Relaxed structures from a DFT study of these cases:
- W on Ga's site with added H near the interface of amorphous HfO2 on amorphous InGa3Zn2O8
- W on Ga's site near the interface of amorphous HfO2 on amorphous InGa3Zn2O8

They can include metastable forms and reference structures, such as a clean host or a free molecule. Learned potentials proposed many of the starting structures, and made any amorphous part.

A periodic cell (Ga29Hf40In10O160WZn20, charge +3), relaxed in r2SCAN:
260
Lattice="11 0 0 0 11 0 0 0 25.96" pbc="T T T"
Ga 0.911 4.897 0.16
O 0.609 1.387 0.428
Ga 1.876 9.336 0.521
O 4.432 10.919 0.626
O 4.555 5.707 0.781
O 0.654 7.987 0.764
Zn 4.865 1.833 0.911
O 10.303 5.814 0.941
O 3.507 8.434 0.927
In 9.674 2.439 0.975
O 7.712 9.955 1.327
O 1.862 5.586 1.643
Zn 7.286 0.819 1.726
O 7.215 5.802 1.676
Zn 7.152 7.927 1.741
In 9.813 9.859 1.785
O 1.046 10.34 1.87
O 3.217 1.946 2.038
Ga 1.421 1.303 2.131
O 6.264 2.596 2.111
Zn 5.724 4.543 2.107
Ga 4.596 9.741 2.087
Zn 2.721 3.831 2.22
O 9.134 7.801 2.201
Ga 0.509 6.803 2.252
O 9.373 0.89 2.45
O 0.857 3.147 2.519
Ga 8.931 5.55 2.452
In 3.495 6.806 2.458
O 9.019 3.675 2.551
O 5.349 8.054 2.849
O 5.804 0.035 3.02
O 4.054 4.785 3.335
O 1.683 7.832 3.252
O 3.359 10.132 3.406
Zn 4.054 0.987 3.613
Zn 7.642 2.791 3.577
O 10.566 5.836 3.553
Ga 1.502 9.678 3.652
Ga 0.259 4.147 3.939
O 1.158 0.727 3.99
O 10.362 9.61 3.951
O 8.12 6.127 4.151
In 9.187 7.9 4.37
In 10.08 0.799 4.481
Ga 6.797 10.617 4.489
Ga 5.643 7.801 4.697
O 7.247 8.865 4.704
O 3.671 6.964 4.769
O 8.014 1.009 4.909
O 6.594 3.662 4.883
O 10.387 2.989 5.075
O 1.57 4.923 5.125
Ga 3.418 5.106 5.074
O 3.575 1.942 5.159
Ga 7.333 5.187 5.481
O 1.772 9.519 5.569
Zn 5.091 2.839 5.85
O 6.018 6.411 5.819
O 5.916 0.174 6.008
In 1.935 0.945 5.978
Ga 2.908 8.153 5.954
O 10.143 7.525 6.32
O 10.715 0.139 6.434
O 4.677 8.67 6.356
Zn 0.794 6.123 6.463
O 4.101 4.446 6.629
Zn 0.122 9.236 6.639
Ga 7.486 1.092 6.79
Ga 10.597 3.218 6.872
O 8.365 5.128 7.051
Ga 4.8 10.335 7.152
O 6.247 2.384 7.336
O 0.984 2.131 7.446
O 1.98 7.417 7.399
O 3.15 0.064 7.51
O 9.108 2.224 7.459
Zn 5.576 7.195 7.484
Ga 8.945 6.803 7.599
O 0.188 4.766 7.741
O 8.338 10.658 7.732
O 7.413 7.729 8.026
Ga 9.971 0.571 8.148
Ga 4.337 4.573 8.435
In 7.692 3.567 8.517
O 0.421 9.894 8.647
O 5.766 10.248 8.694
O 4.28 6.515 8.83
Ga 7.449 9.417 8.84
Zn 5.377 1.623 9.031
Zn 1.854 2.66 9.007
O 10.23 6.948 9.034
Ga 2.229 10.431 8.985
O 6.074 4.727 9.111
O 3.767 2.969 9.16
Ga 2.557 7.355 9.259
O 7.216 1.786 9.508
O 9.386 4.36 9.516
O 3.386 9.089 9.511
W 10.864 5.283 9.678
O 1.901 5.635 9.758
O 9.884 0.891 9.989
O 1.974 0.875 10.097
Ga 10.699 8.864 10.06
O 8.864 9.057 10.133
In 5.935 6.434 10.286
O 0.815 3.55 10.433
O 6.363 8.557 10.443
Ga 4.884 9.815 10.546
O 4.837 0.673 10.624
O 1.245 8.003 10.611
Ga 8.253 1.391 10.878
Zn 0.443 0.489 11.157
O 7.824 6.257 11.19
In 3.456 1.929 11.335
Ga 7.972 8.076 11.436
O 10.781 5.587 11.483
O 8.444 3.075 11.56
Ga 1.936 4.857 11.607
O 3.557 3.971 11.747
O 10.89 9.677 11.871
In 10.344 3.199 12.115
O 4.948 6.583 12.099
O 4.555 9.52 12.342
O 7.783 0.404 12.357
Zn 7.848 4.738 12.419
Ga 1.026 8.172 12.507
O 10.768 1.269 12.773
Ga 4.75 4.917 12.762
O 1.986 6.364 12.809
O 2.599 1.033 12.967
Zn 9.565 10.615 12.984
O 1.089 3.804 13.144
O 6.242 3.96 13.178
Zn 5.688 8.2 13.168
O 7.648 8.453 13.155
O 10.52 7.487 13.454
Zn 3.338 10.279 13.553
O 9.394 4.537 13.671
Hf 0.143 5.627 13.907
O 2.06 8.67 14.005
Hf 7.078 0.783 14.247
Hf 1.277 1.85 14.274
Zn 8.953 7.869 14.481
O 4.239 5.139 14.555
Hf 3.167 6.953 14.689
O 8.747 10.667 14.767
O 5.348 1.852 14.922
O 4.97 7.873 14.933
O 10.545 2.54 15.181
Hf 5.685 3.866 15.236
O 0.538 0.169 15.292
O 8.025 2.17 15.324
O 1.636 5.736 15.303
O 6.055 10.435 15.315
O 3.146 10.591 15.453
O 2.464 2.631 15.627
O 7.25 4.998 15.698
O 10.16 5.808 15.717
Hf 9.153 4.025 15.797
Hf 9.729 0.89 16.043
O 8.039 7.913 16.101
Hf 1.465 9.553 16.2
Hf 4.611 0.572 16.405
Hf 6.187 8.695 16.462
O 2.682 7.724 16.557
O 10.989 8.092 16.687
O 0.168 3.973 17.135
Hf 0.76 6.21 17.092
O 5.353 3.946 17.198
Hf 1.999 3.112 17.455
O 10.106 10.379 17.452
O 5.501 7.146 17.608
O 4.808 9.757 17.643
O 6.098 1.141 17.697
O 8.536 4.266 17.703
O 9.528 1.846 17.843
Hf 6.894 5.546 17.849
Hf 9.161 8.486 17.779
O 3.591 1.766 17.919
O 2.155 10.076 17.919
O 2.346 5.019 18.03
O 7.435 9.591 17.98
Hf 3.661 8.082 18.426
O 1.079 1.667 18.57
O 8.272 6.819 18.664
Hf 5.373 2.77 18.886
Hf 10.123 3.624 18.9
O 10.812 5.751 18.896
O 1.694 7.547 19.007
Hf 10.241 0.444 19.185
Hf 6.608 10.982 19.332
Hf 2.752 0.435 19.399
O 6.218 4.676 19.522
O 10.177 8.417 19.553
O 3.895 6.495 19.73
O 7.051 2.061 19.849
O 4.735 0.924 20.036
Hf 1.842 5.666 19.968
O 3.407 9.429 20.06
O 8.532 10.792 20.117
O 0.894 3.855 20.22
O 0.86 10.748 20.221
O 8.937 4.516 20.26
O 9.972 2.08 20.441
O 4.214 3.438 20.433
Hf 9.51 6.485 20.439
Hf 0.969 8.758 20.567
O 6.253 9.77 20.987
O 2.423 1.586 21.139
Hf 4.789 5.323 21.212
Hf 7.662 3.314 21.299
O 0.456 6.767 21.291
O 8.114 7.679 21.311
Hf 0.631 2.316 21.547
O 2.714 5.591 21.784
Hf 8.218 9.62 21.825
Hf 4.45 9.031 21.87
Hf 4.263 2.007 22.024
O 6.674 4.91 22.047
O 5.367 7.181 22.048
O 10.359 9.441 21.96
O 2.355 8.434 22.131
O 9.192 5.702 22.443
O 6.272 2.152 22.488
O 4.256 10.95 22.518
O 8.743 2.851 22.944
O 4.279 3.97 22.905
Hf 7.314 6.679 22.951
O 0.547 3.503 23.136
Hf 1.698 6.773 23.107
O 0.493 0.955 23.244
O 7.337 8.691 23.514
O 8.757 10.775 23.492
Hf 10.74 10.164 23.764
Hf 9.697 4.411 23.898
O 3.227 1.731 24.042
O 0.386 8.213 23.99
O 4.328 8.903 24.025
Hf 7.164 2.168 24.37
O 3.156 6.338 24.435
O 0.36 5.808 24.507
O 5.842 5.927 24.491
Hf 3.981 10.851 24.544
O 6.123 0.303 24.615
Hf 1.319 2.186 24.69
O 8.561 6.443 24.719
Hf 4.202 4.464 24.79
O 1.962 10.334 24.958
O 8.161 3.815 25.177
Hf 7.55 9.976 25.154
O 5.505 2.993 25.37
Hf 4.701 7.437 25.368
Hf 10.219 7.37 25.41
O 10.757 3.513 25.521
O 9.661 9.42 25.521
O 2.405 3.809 25.579
Zn 7.24 5.385 25.79
O 8.229 1.185 25.86
O 6.365 8.363 25.936

A periodic cell (Ga29Hf40In10O160WZn20, charge +1, net moment 2 μB), relaxed in r2SCAN:
260
Lattice="11 0 0 0 11 0 0 0 25.96" pbc="T T T"
Ga 0.904 4.899 0.162
O 0.614 1.394 0.414
Ga 1.873 9.338 0.518
O 4.426 10.93 0.613
O 0.667 7.974 0.736
O 4.552 5.714 0.758
Zn 4.867 1.844 0.919
O 10.297 5.818 0.929
O 3.508 8.443 0.91
In 9.671 2.445 0.977
O 7.707 9.967 1.313
O 1.861 5.588 1.636
Zn 7.294 0.832 1.736
O 7.206 5.819 1.679
Zn 7.149 7.942 1.751
In 9.807 9.872 1.794
O 1.038 10.343 1.855
O 3.214 1.961 2.028
Ga 1.421 1.31 2.126
O 6.27 2.601 2.101
Ga 4.596 9.752 2.081
Zn 5.738 4.551 2.162
Ga 0.501 6.809 2.244
O 9.139 7.813 2.197
Zn 2.722 3.842 2.257
O 9.366 0.903 2.444
O 0.849 3.158 2.499
O 8.991 3.684 2.526
Ga 8.922 5.557 2.468
In 3.489 6.819 2.461
O 5.345 8.068 2.832
O 5.8 0.044 3.013
O 1.674 7.85 3.223
O 4.062 4.811 3.335
O 3.348 10.15 3.381
O 10.566 5.832 3.537
Zn 4.056 0.997 3.612
Zn 7.651 2.786 3.596
Ga 1.493 9.691 3.653
Ga 0.276 4.155 3.94
O 10.358 9.638 3.941
O 1.16 0.741 3.976
O 8.122 6.137 4.154
In 9.172 7.928 4.387
In 10.084 0.812 4.495
Ga 6.785 10.639 4.498
Ga 5.622 7.827 4.697
O 7.232 8.884 4.684
O 6.567 3.696 4.847
O 3.66 6.994 4.758
O 8.008 1.034 4.904
O 10.359 3.002 5.042
O 3.586 1.965 5.144
O 1.588 4.949 5.095
Ga 3.437 5.132 5.095
Ga 7.318 5.206 5.489
O 1.77 9.529 5.559
O 5.989 6.42 5.798
Zn 5.095 2.855 5.868
O 5.908 0.196 6.016
In 1.953 0.96 5.977
Ga 2.915 8.174 5.976
O 10.137 7.566 6.296
Zn 0.776 6.182 6.41
O 4.689 8.69 6.358
O 10.746 0.175 6.462
O 4.104 4.455 6.649
Zn 0.131 9.253 6.666
Ga 7.486 1.117 6.797
Ga 10.592 3.249 6.842
O 8.301 5.155 7.076
Ga 4.806 10.35 7.177
O 6.262 2.411 7.344
O 1.055 2.256 7.363
O 1.995 7.426 7.405
O 3.137 0.051 7.516
O 9.121 2.239 7.459
Zn 5.608 7.203 7.487
O 0.03 4.876 7.617
Ga 9.003 6.797 7.632
O 8.331 10.668 7.718
O 7.439 7.738 8.019
Ga 9.946 0.57 8.162
In 7.709 3.598 8.532
Ga 4.327 4.566 8.469
O 0.412 9.846 8.657
O 5.783 10.277 8.713
O 4.306 6.515 8.826
Ga 7.461 9.416 8.846
Zn 1.865 2.602 8.995
O 10.256 6.98 9.05
Ga 2.219 10.379 8.988
Zn 5.399 1.634 9.072
O 3.779 2.935 9.171
O 6.055 4.683 9.188
Ga 2.581 7.333 9.265
O 7.237 1.813 9.526
O 3.418 9.077 9.511
O 9.384 4.334 9.611
W 10.925 5.184 9.635
O 1.943 5.596 9.726
O 9.886 0.912 9.991
Ga 10.689 8.697 10.003
O 1.963 0.824 10.098
O 8.863 9.096 10.147
In 5.951 6.436 10.294
O 0.885 3.462 10.45
O 6.366 8.558 10.459
O 1.299 7.983 10.636
Ga 4.892 9.823 10.56
O 4.851 0.681 10.676
Ga 8.257 1.376 10.898
Zn 0.418 0.409 11.143
O 7.841 6.265 11.208
In 3.416 1.927 11.325
Ga 7.985 8.09 11.441
Ga 1.905 4.873 11.609
O 10.952 5.45 11.609
O 8.455 2.995 11.706
O 3.527 3.97 11.768
O 10.869 9.617 11.868
In 10.402 3.202 12.068
O 4.967 6.573 12.117
O 7.761 0.346 12.347
Zn 7.881 4.727 12.401
O 4.565 9.498 12.357
Ga 1.029 8.165 12.517
O 10.771 1.238 12.765
Ga 4.742 4.902 12.755
O 2.059 6.365 12.86
O 2.608 1.009 12.982
Zn 9.558 10.579 12.976
O 1.12 3.718 13.248
O 6.253 3.969 13.172
Zn 5.705 8.177 13.167
O 7.668 8.422 13.178
O 10.553 7.467 13.492
Zn 3.342 10.264 13.547
O 9.396 4.542 13.701
Hf 0.171 5.591 13.88
O 2.055 8.671 14.036
Hf 7.072 0.797 14.224
Hf 1.268 1.84 14.252
Zn 8.956 7.764 14.488
O 4.268 5.125 14.571
Hf 3.177 6.923 14.683
O 8.724 10.697 14.764
O 5.33 1.86 14.902
O 4.971 7.877 14.94
O 10.532 2.514 15.209
Hf 5.736 3.864 15.215
O 0.514 0.138 15.312
O 7.985 2.209 15.315
O 1.652 5.71 15.318
O 6.05 10.461 15.322
O 3.166 10.568 15.459
O 2.478 2.542 15.651
O 7.266 5.035 15.703
O 10.171 5.819 15.72
Hf 9.168 4.029 15.783
Hf 9.714 0.88 16.048
O 8.03 7.92 16.103
Hf 1.481 9.539 16.168
Hf 4.592 0.611 16.381
Hf 6.177 8.712 16.451
O 2.68 7.701 16.568
O 10.989 8.101 16.698
O 0.158 3.97 17.132
Hf 0.761 6.216 17.076
O 5.378 3.939 17.186
Hf 1.985 3.097 17.445
O 10.061 10.38 17.474
O 5.499 7.157 17.61
O 6.084 1.144 17.691
O 8.533 4.268 17.701
O 4.807 9.765 17.658
Hf 6.892 5.551 17.835
Hf 9.154 8.485 17.773
O 3.587 1.778 17.94
O 9.513 1.845 17.856
O 2.152 10.07 17.91
O 2.343 5 18.033
O 7.425 9.586 17.987
Hf 3.66 8.088 18.414
O 1.067 1.662 18.571
O 8.27 6.817 18.665
Hf 5.369 2.776 18.878
Hf 10.112 3.625 18.892
O 10.812 5.751 18.892
O 1.692 7.548 19.011
Hf 10.224 0.443 19.191
Hf 6.587 10.976 19.321
Hf 2.746 0.427 19.39
O 6.208 4.683 19.515
O 10.172 8.416 19.553
O 3.891 6.496 19.726
O 7.042 2.063 19.841
O 4.73 0.92 20.038
Hf 1.838 5.663 19.956
O 3.392 9.43 20.064
O 8.512 10.797 20.12
O 0.883 3.856 20.221
O 0.853 10.747 20.22
O 8.93 4.517 20.258
O 9.957 2.083 20.447
O 4.212 3.438 20.433
Hf 9.508 6.486 20.432
Hf 0.968 8.756 20.559
O 6.242 9.764 20.984
O 2.417 1.587 21.132
Hf 4.786 5.324 21.205
Hf 7.658 3.311 21.291
O 0.451 6.768 21.287
O 8.108 7.678 21.305
Hf 0.624 2.317 21.539
O 2.707 5.588 21.775
Hf 8.211 9.618 21.82
Hf 4.442 9.03 21.869
Hf 4.257 2.009 22.02
O 6.672 4.909 22.039
O 5.363 7.181 22.041
O 10.351 9.445 21.953
O 2.348 8.432 22.131
O 9.189 5.706 22.436
O 6.267 2.15 22.478
O 4.248 10.95 22.511
O 8.735 2.855 22.941
O 4.278 3.974 22.903
Hf 7.311 6.678 22.949
O 0.534 3.506 23.125
Hf 1.69 6.768 23.102
O 0.485 0.957 23.237
O 7.339 8.689 23.51
O 8.754 10.775 23.482
Hf 10.736 10.163 23.759
Hf 9.685 4.419 23.898
O 3.217 1.728 24.03
O 0.372 8.208 23.974
O 4.33 8.906 24.018
Hf 7.156 2.171 24.365
O 3.159 6.349 24.417
O 0.354 5.807 24.5
O 5.846 5.933 24.48
Hf 3.972 10.852 24.541
O 6.118 0.301 24.6
Hf 1.313 2.196 24.68
O 8.559 6.433 24.712
Hf 4.201 4.473 24.792
O 1.955 10.324 24.943
O 8.144 3.824 25.167
Hf 7.547 9.984 25.151
O 5.496 2.99 25.353
Hf 4.703 7.439 25.371
Hf 10.213 7.374 25.407
O 10.746 3.516 25.513
O 2.393 3.822 25.545
O 9.659 9.422 25.511
O 8.229 1.187 25.84
Zn 7.229 5.389 25.8
O 6.37 8.365 25.927

A periodic cell (Ga29Hf40In10O160WZn20, charge +3), relaxed in HSE06:
260
Lattice="11 0 0 0 11 0 0 0 25.96" pbc="T T T"
Ga 0.88 4.897 0.121
O 0.655 1.481 0.546
Ga 1.812 9.407 0.579
O 4.388 10.964 0.653
O 4.503 5.74 0.84
O 0.504 8.122 0.83
O 10.266 5.858 0.912
O 3.426 8.476 0.944
Zn 4.814 1.874 0.954
In 9.724 2.425 1.057
O 7.738 9.957 1.276
O 1.814 5.597 1.6
Zn 7.289 0.814 1.7
O 7.202 5.836 1.678
Zn 7.128 7.958 1.744
In 9.805 9.807 1.84
O 1.028 10.394 1.968
O 3.209 1.996 2.141
O 6.199 2.654 2.13
Zn 5.676 4.586 2.055
Ga 4.527 9.792 2.114
Ga 0.479 6.817 2.232
Ga 1.437 1.332 2.254
O 9.078 7.809 2.315
Zn 2.668 3.876 2.377
O 9.369 0.853 2.485
O 8.945 3.683 2.521
Ga 8.923 5.563 2.468
In 3.437 6.811 2.519
O 0.857 3.164 2.719
O 5.262 8.101 2.838
O 5.81 0.065 3.026
O 1.67 7.857 3.201
O 3.944 4.852 3.486
O 10.587 5.833 3.539
O 3.342 10.2 3.47
Zn 7.561 2.84 3.574
Zn 4.084 1.054 3.71
Ga 1.503 9.669 3.729
O 10.323 9.598 4.043
O 1.141 0.73 4.109
Ga 0.266 4.209 4.115
O 8.165 6.062 4.184
In 10.067 0.785 4.511
In 9.15 7.868 4.474
Ga 6.784 10.64 4.508
Ga 5.545 7.882 4.666
O 7.191 8.879 4.693
O 3.546 7.003 4.847
O 8.021 1.007 4.938
O 6.553 3.555 5.007
O 10.282 3.025 5.136
O 3.579 1.989 5.274
Ga 3.361 5.178 5.29
O 1.486 4.945 5.42
Ga 7.229 5.166 5.427
O 5.895 6.391 5.633
O 1.7 9.441 5.637
O 5.889 0.253 6.009
In 1.918 1.033 6.051
Zn 5.008 2.947 6.097
Ga 2.875 8.145 6.096
O 4.664 8.738 6.321
O 10.087 7.482 6.438
O 10.695 0.182 6.522
Zn 0.04 9.234 6.67
Ga 7.446 1.184 6.757
Zn 0.694 6.114 6.845
Ga 10.465 3.237 6.926
O 4.07 4.543 6.907
O 8.091 5.126 7.049
Ga 4.802 10.376 7.158
Zn 5.68 7.213 7.316
O 0.957 2.286 7.43
O 3.117 0.037 7.508
O 6.252 2.382 7.54
O 9.001 2.275 7.594
O 2.12 7.306 7.569
Ga 8.9 6.679 7.798
O 7.456 7.84 7.845
O 8.247 10.768 7.759
O 10.613 4.776 7.959
Ga 9.882 0.584 8.156
In 7.612 3.717 8.59
O 0.465 9.791 8.68
O 5.779 10.345 8.71
Ga 4.186 4.686 8.841
O 4.718 6.678 8.823
Ga 7.465 9.409 8.774
Zn 1.826 2.746 9.005
Ga 2.218 10.394 8.987
Zn 5.409 1.565 9.132
O 10.389 6.925 9.098
O 3.735 2.865 9.281
Ga 2.839 7.325 9.369
O 8.336 5.72 9.529
O 3.445 9.141 9.571
O 5.927 4.458 9.748
O 2.844 5.548 9.919
O 9.823 0.829 9.983
O 1.899 0.886 10.049
O 7.168 2.072 9.977
W 10.257 5.146 9.964
Ga 10.791 8.593 9.983
O 8.959 9.082 10.041
O 0.812 4.014 10.183
In 6.34 6.481 10.208
O 6.49 8.604 10.4
O 9.229 3.734 10.549
O 1.402 7.842 10.618
Ga 4.934 9.796 10.583
O 4.916 0.649 10.775
Ga 8.263 0.973 10.952
Zn 0.382 0.362 11.081
In 3.393 1.831 11.305
Zn 6.746 3.274 11.425
Ga 1.992 4.844 11.478
O 10.642 5.817 11.53
Ga 7.964 8.945 11.596
O 5.185 6.467 11.923
O 0.015 9.54 11.866
O 3.428 3.784 11.983
O 7.626 10.663 12.089
O 4.661 9.39 12.359
O 8.028 2.038 12.516
In 9.841 3.064 12.531
Ga 1.125 8.034 12.48
O 10.782 1.228 12.677
Ga 4.681 4.919 12.669
O 2.026 6.232 12.801
O 2.583 0.889 12.937
O 7.694 7.774 12.911
O 0.898 3.719 12.994
O 6.12 3.871 13.053
Zn 5.732 7.958 13.12
Zn 3.436 10.192 13.549
Zn 10.31 10.414 13.452
O 10.669 7.467 13.592
O 9.387 4.581 13.789
Hf 0.201 5.564 13.914
O 2.162 8.582 13.976
Hf 7.188 0.803 14.091
Hf 1.299 1.896 14.116
Zn 8.877 7.378 14.407
O 4.32 5.17 14.497
O 8.794 10.695 14.615
Hf 3.202 6.912 14.738
O 5.441 1.84 14.854
O 5.004 7.839 14.908
O 0.493 0.033 15.089
O 10.559 2.471 15.124
Hf 5.742 3.859 15.164
O 6.129 10.433 15.241
O 1.667 5.671 15.329
O 8.06 2.103 15.371
O 3.18 10.57 15.444
O 2.43 2.616 15.533
O 7.29 4.97 15.692
O 10.165 5.813 15.742
Hf 9.188 3.994 15.844
Hf 9.711 0.868 16.021
O 8.061 7.9 16.034
Hf 1.519 9.512 16.165
Hf 4.705 0.553 16.322
Hf 6.219 8.695 16.413
O 2.711 7.702 16.563
O 0.04 8.074 16.711
O 0.138 3.941 17.109
O 5.369 3.922 17.127
Hf 0.756 6.183 17.098
Hf 1.995 3.071 17.378
O 10.113 10.362 17.397
O 5.526 7.149 17.588
O 4.854 9.757 17.605
O 6.114 1.145 17.665
O 8.538 4.252 17.734
Hf 9.174 8.447 17.725
O 3.603 1.76 17.843
O 9.556 1.835 17.811
Hf 6.89 5.526 17.828
O 7.47 9.578 17.921
O 2.175 10.039 17.889
O 2.317 4.956 18.027
Hf 3.689 8.07 18.43
O 1.107 1.638 18.506
O 8.279 6.798 18.643
Hf 5.362 2.753 18.845
Hf 10.136 3.609 18.92
O 10.818 5.719 18.904
O 1.71 7.522 19.011
Hf 10.241 0.414 19.148
Hf 2.766 0.42 19.341
Hf 6.6 10.96 19.28
O 6.225 4.639 19.491
O 10.164 8.389 19.525
O 3.893 6.446 19.686
O 7.026 2.043 19.84
O 4.726 0.916 19.982
Hf 1.832 5.637 19.959
O 3.454 9.42 20.032
O 8.523 10.775 20.07
O 0.886 3.828 20.243
O 0.865 10.72 20.168
O 8.963 4.491 20.307
O 10.021 2.031 20.395
O 4.23 3.422 20.424
Hf 9.486 6.477 20.445
Hf 0.941 8.736 20.544
O 6.239 9.764 20.925
O 2.429 1.544 21.109
Hf 4.764 5.318 21.2
Hf 7.593 3.324 21.281
O 0.434 6.752 21.287
O 8.103 7.672 21.322
Hf 0.645 2.261 21.542
O 2.706 5.604 21.771
Hf 8.181 9.622 21.789
Hf 4.449 9.045 21.873
O 10.339 9.426 21.936
Hf 4.252 1.999 22.014
O 6.64 4.938 22.029
O 5.321 7.183 22.024
O 2.347 8.433 22.084
O 6.249 2.175 22.502
O 9.143 5.728 22.511
O 4.294 10.957 22.535
O 8.74 2.804 22.868
O 4.248 3.962 22.894
Hf 7.253 6.71 22.969
O 0.564 3.451 23.133
Hf 1.69 6.793 23.095
O 0.466 0.943 23.261
O 7.169 8.756 23.428
O 8.723 10.745 23.462
Hf 10.704 10.154 23.741
Hf 9.727 4.325 23.803
O 3.209 1.719 24.025
O 0.433 8.239 24
O 4.247 8.91 24.042
Hf 7.132 2.223 24.389
O 3.114 6.342 24.449
O 0.316 5.808 24.47
O 5.774 5.963 24.513
Hf 3.979 10.86 24.568
O 6.127 0.328 24.672
Hf 1.322 2.15 24.728
Hf 4.173 4.481 24.765
O 8.434 6.753 24.757
O 8.081 3.97 24.976
O 1.934 10.427 25.028
Hf 7.525 9.936 25.111
O 5.464 3.021 25.384
Hf 10.209 7.382 25.375
Hf 4.622 7.463 25.416
O 10.704 3.508 25.519
O 2.364 3.816 25.518
O 9.636 9.442 25.471
Zn 7.267 5.503 25.774
O 8.225 1.335 25.898
O 6.283 8.403 25.947
